Relaxed structures: In0.625Ga0.375P/Al0.0625Ga0.9375As on Al0.25Ga0.75As(001)

Each layer is strained to the substrate's lattice, and an alloy is one quasirandom cell.

Bulk In0.625Ga0.375P, strained in its (001) plane (In0.625Ga0.375P), relaxed in r2SCAN+rVV10:
{"group": "Pm", "cell": {"a": 7.997, "b": 7.997, "c": 11.562, "beta": 90.0}, "sites": [["Ga", "1a", 0.5046, 0, 0.5688], ["Ga", "1b", 0.5034, 0.5, 0.5675], ["Ga", "1b", 0.5054, 0.5, 0.0572], ["Ga", "1b", 0.9952, 0.5, 0.5664], ["Ga", "2c", 0.745, 0.2544, 0.8083], ["In", "1a", 0.5041, 0, 0.0579], ["In", "1a", 0.9949, 0, 0.5673], ["In", "1a", 0.9957, 0, 0.0574], ["In", "1b", 0.9966, 0.5, 0.0571], ["In", "2c", 0.2542, 0.2548, 0.8081], ["In", "2c", 0.2554, 0.2549, 0.3168], ["In", "2c", 0.7456, 0.255, 0.3176], ["P", "1a", 0.2497, 0, 0.1875], ["P", "1a", 0.263, 0, 0.6823], ["P", "1a", 0.7363, 0, 0.6971], ["P", "1a", 0.7502, 0, 0.1922], ["P", "1b", 0.2491, 0.5, 0.6728], ["P", "1b", 0.2645, 0.5, 0.1768], ["P", "1b", 0.737, 0.5, 0.1816], ["P", "1b", 0.7491, 0.5, 0.6875], ["P", "2c", 0.502, 0.2498, 0.4554], ["P", "2c", 0.512, 0.2633, 0.9349], ["P", "2c", 0.9874, 0.2499, 0.9247], ["P", "2c", 0.9991, 0.2638, 0.4454]]}

Bulk Al0.0625Ga0.9375As, strained in its (001) plane (Al0.0625Ga0.9375As), relaxed in r2SCAN+rVV10:
{"group": "P-4m2", "cell": {"a": 7.997, "c": 11.292}, "sites": [["Al", "1b", 0.5, 0.5, 0], ["As", "4j", 0, 0.2499, 0.3751], ["As", "4j", 0, 0.25, 0.875], ["As", "4k", 0.25, 0.5, 0.625], ["As", "4k", 0.2502, 0.5, 0.125], ["Ga", "1a", 0, 0, 0], ["Ga", "1c", 0.5, 0.5, 0.5], ["Ga", "1d", 0, 0, 0.5], ["Ga", "2g", 0, 0.5, 0.0002], ["Ga", "2g", 0, 0.5, 0.5], ["Ga", "8l", 0.2498, 0.25, 0.2501]]}

A superlattice of the two layers (2 Al, 24 As, 29 Ga, 17 In and 24 P atoms), relaxed in r2SCAN:
96
Lattice="7.9974 0 0 0 7.9974 0 0 0 34.2807" pbc="T T T"
In 0.013 0 0.719
In 3.987 0 0.716
In 0.014 3.999 0.711
Ga 3.991 3.999 0.674
P 2.122 3.999 2.115
P 5.882 3.999 2.072
P 5.998 0 2.212
P 2 0 2.255
In 2.045 2.042 3.719
In 5.959 2.043 3.66
In 2.045 5.955 3.719
In 5.959 5.954 3.66
P 7.972 2.113 5.159
P 7.972 5.884 5.159
P 4.033 2 5.278
P 4.033 5.998 5.278
Ga 4.044 0 6.577
In 7.95 0 6.558
Ga 4.034 3.999 6.564
Ga 7.952 3.999 6.554
P 1.995 3.999 7.768
P 2.105 0 7.877
P 5.99 3.999 7.945
P 5.888 0 8.057
In 2.036 2.039 9.327
Ga 5.956 2.037 9.326
In 2.036 5.959 9.327
Ga 5.956 5.96 9.326
P 7.893 2.001 10.658
P 7.893 5.996 10.658
P 4.099 2.114 10.789
P 4.099 5.884 10.789
In 4.04 0 12.186
In 7.951 0 12.176
Ga 4.051 3.999 12.211
In 7.962 3.999 12.182
P 1.994 0 13.645
P 2.099 3.999 13.556
P 6 0 13.742
P 5.911 3.999 13.652
In 2.021 2.024 15.138
In 2.021 5.973 15.138
In 5.982 2.025 15.208
In 5.982 5.973 15.208
P 0.021 2.019 16.692
P 3.981 2.004 16.729
P 0.021 5.979 16.692
P 3.981 5.993 16.729
Al 0.012 0 17.959
Ga 3.991 0 18.011
Ga 0.01 3.999 18.002
Ga 3.989 3.999 18.018
As 1.987 0 19.399
As 6.013 0 19.38
As 1.996 3.999 19.419
As 6.002 3.999 19.399
Ga 1.998 1.995 20.806
Ga 6 1.995 20.794
Ga 1.998 6.003 20.806
Ga 6 6.002 20.793
As 4.002 1.998 22.2
As 7.995 1.998 22.203
As 4.002 5.999 22.2
As 7.995 6 22.203
Ga 4.001 0 23.603
Ga 7.996 0 23.603
Ga 4 3.999 23.602
Ga 7.996 3.999 23.602
As 1.999 0 25.002
As 5.999 0 25.005
As 1.998 3.999 25.004
As 5.999 3.999 25.006
Ga 1.996 1.998 26.406
Ga 6.001 1.998 26.406
Ga 1.997 5.999 26.406
Ga 6.001 5.999 26.406
As -0.001 1.989 27.818
As 3.999 1.997 27.802
As -0.001 6.009 27.818
As 3.999 6 27.802
Ga 4 0 29.206
Al 7.996 0 29.242
Ga 4 3.999 29.197
Ga 7.996 3.999 29.202
As 2.019 0 30.626
As 5.979 0 30.634
As 2.003 3.999 30.594
As 5.994 3.999 30.602
Ga 2.021 2.014 32.014
Ga 5.978 2.014 32.026
Ga 2.021 5.983 32.014
Ga 5.978 5.983 32.026
As 0.007 1.997 33.368
As 0.007 6 33.368
As 3.993 2.081 33.452
As 3.993 5.916 33.452
